Relaxed structures: Ga(010) on AlF3(10−10) (rhombohedral trifluoride structure)

The metal film is strained to fit the substrate, and the learned potential PET-MAD placed it. DFT then relaxed the substrate's upper half and the film's two nearest planes, with the rest of the film rigid.

The strained film alone (36 Ga atoms), relaxed in r2SCAN+rVV10:
36
Lattice="-1.7228 4.4818 0 -11.6597 -4.4818 0 0 0 31.8148" pbc="T T F"
Ga -11.234 -2.548 16.542
Ga -2.543 4.117 16.918
Ga -8.805 -3.289 17.049
Ga -4.835 -1.763 17.002
Ga -7.344 -1.231 17.691
Ga -3.273 0.255 17.771
Ga -9.877 -1.124 18.61
Ga -5.739 0.632 18.62
Ga -1.42 1.992 18.595
Ga -12.268 0.037 18.718
Ga -8.327 1.017 18.846
Ga -4.011 2.599 18.87
Ga -10.713 -3.782 21.097
Ga -6.826 -2.288 21.097
Ga -9.338 -1.556 21.097
Ga -2.939 -0.794 21.097
Ga -5.451 -0.062 21.097
Ga -1.565 1.432 21.097
Ga -11.574 -1.541 22.522
Ga -7.687 -0.047 22.522
Ga -10.199 0.685 22.522
Ga -3.801 1.447 22.522
Ga -6.313 2.179 22.522
Ga -2.426 3.673 22.522
Ga -8.769 -3.035 24.879
Ga -11.281 -2.303 24.879
Ga -4.883 -1.541 24.879
Ga -7.394 -0.809 24.879
Ga -0.996 -0.047 24.879
Ga -3.508 0.685 24.879
Ga -9.631 -0.794 26.304
Ga -12.142 -0.062 26.304
Ga -5.744 0.7 26.304
Ga -8.256 1.432 26.304
Ga -1.858 2.194 26.304
Ga -4.369 2.926 26.304

The substrate's slab alone (12 Al and 36 F atoms), relaxed in r2SCAN+rVV10:
48
Lattice="-1.7228 4.4818 0 -11.6597 -4.4818 0 0 0 31.8148" pbc="T T F"
F -9.545 -3.097 5.5
F -5.054 2.615 5.503
F -7.877 0.176 6.797
F -1.625 1.316 6.797
Al -4.026 -1.445 6.904
F -11.884 -1.04 6.922
F -5.413 -0.468 6.921
Al -11.508 0.614 6.903
F -10.993 -3.19 7.902
F -6.192 1.727 7.905
F -3.051 -0.632 8.058
Al -6.809 -0.006 8.078
F -10.241 0.665 8.059
Al -0.953 2.166 8.077
F -7.124 -1.751 8.369
F -2.355 3.251 8.37
F -8.015 0.495 9.309
F -1.512 0.986 9.309
Al -7.773 -2.988 9.477
F -11.724 -1.414 9.477
Al -1.943 -0.747 9.477
F -5.545 -0.08 9.477
F -9.263 -2.014 9.749
F -4.12 2.014 9.749
F -3.298 -0.234 10.573
F -10.159 0.207 10.574
Al -10.625 -1.525 10.839
Al -4.804 0.74 10.839
F -7.009 -2.167 10.92
F -2.55 3.638 10.921
F -11.042 -3.253 11.028
F -6.271 1.743 11.029
F -11.916 -1.035 11.966
F -5.435 -0.489 11.967
Al -11.584 -4.424 12.291
F -9.495 -1.622 12.252
F -4.03 1.567 12.253
Al -7.46 2.249 12.292
F -8.069 0.512 12.481
F -1.541 0.941 12.481
F -7.135 -1.77 13.45
Al -8.546 -0.825 13.435
Al -2.79 1.614 13.435
F -2.378 3.263 13.448
F -10.879 -3.576 13.551
F -6.369 2.093 13.553
F -9.278 -0.429 14.822
F -3.068 0.842 14.829

The strained film alone (36 Ga atoms), relaxed in r2SCAN+rVV10:
36
Lattice="-1.7228 4.4818 0 -11.6597 -4.4818 0 0 0 31.8148" pbc="T T F"
Ga -8.712 -2.293 16.813
Ga -11.206 -1.605 16.817
Ga -4.825 -0.799 16.813
Ga -7.32 -0.111 16.817
Ga -0.939 0.695 16.813
Ga -3.433 1.383 16.817
Ga -10.359 -3.809 18.389
Ga -6.473 -2.315 18.389
Ga -2.586 -0.821 18.389
Ga -9.559 -0.088 18.388
Ga -5.673 1.406 18.388
Ga -1.786 2.9 18.388
Ga -10.649 -3.062 20.793
Ga -6.762 -1.568 20.793
Ga -9.274 -0.837 20.793
Ga -2.875 -0.074 20.793
Ga -5.387 0.657 20.793
Ga -1.501 2.151 20.793
Ga -8.412 -3.077 22.218
Ga -4.526 -1.584 22.218
Ga -11.51 -0.821 22.218
Ga -0.639 -0.09 22.218
Ga -7.623 0.673 22.218
Ga -3.737 2.167 22.218
Ga -8.705 -2.315 24.575
Ga -11.217 -1.583 24.575
Ga -4.819 -0.821 24.575
Ga -7.33 -0.09 24.575
Ga -0.932 0.673 24.575
Ga -3.444 1.404 24.575
Ga -10.356 -3.824 26
Ga -6.469 -2.33 26
Ga -2.583 -0.836 26
Ga -9.567 -0.074 26
Ga -5.68 1.42 26
Ga -1.794 2.913 26
